Relaxed point defects in SiO2 (P42/mnm)

Each is one defect in a periodic cell, named by the atoms that it adds and removes. Nearby atoms may have rearranged, and its site needn't be the most stable one. Unless it was free, the lattice is the bulk crystal's, which may come from another functional.

One interstitial H atom (HO16Si8, net moment 1 μB), relaxed in r2SCAN with the lattice free:
25
Lattice="4.1778 -4.2612 0 4.1821 0.0043 -5.3359 16.7284 0.017 -10.6719" pbc="T T T"
Si 20.924 -4.206 -13.354
O 19.658 -1.338 -13.346
O 20.088 -3.439 -12.009
Si 18.822 -2.11 -12.024
O 17.556 -0.782 -12.039
Si 16.742 -4.21 -10.695
O 17.987 -2.883 -10.703
O 15.476 -1.342 -10.703
Si 16.72 -0.015 -10.695
O 15.907 -3.433 -9.356
Si 14.634 -2.127 -9.356
O 13.473 -0.656 -9.356
O 13.827 -2.945 -8.014
O 11.271 -1.289 -8.014
O 11.724 -3.447 -6.703
Si 10.458 -2.119 -6.688
O 9.192 -0.791 -6.673
O 9.645 -2.949 -5.363
O 7.089 -1.293 -5.362
O 7.444 -3.582 -4.02
Si 6.281 -2.111 -4.02
H 8.368 -2.122 -4.02
O 5.009 -0.805 -4.02
O 5.44 -2.896 -2.674
Si 4.174 -0.028 -2.682
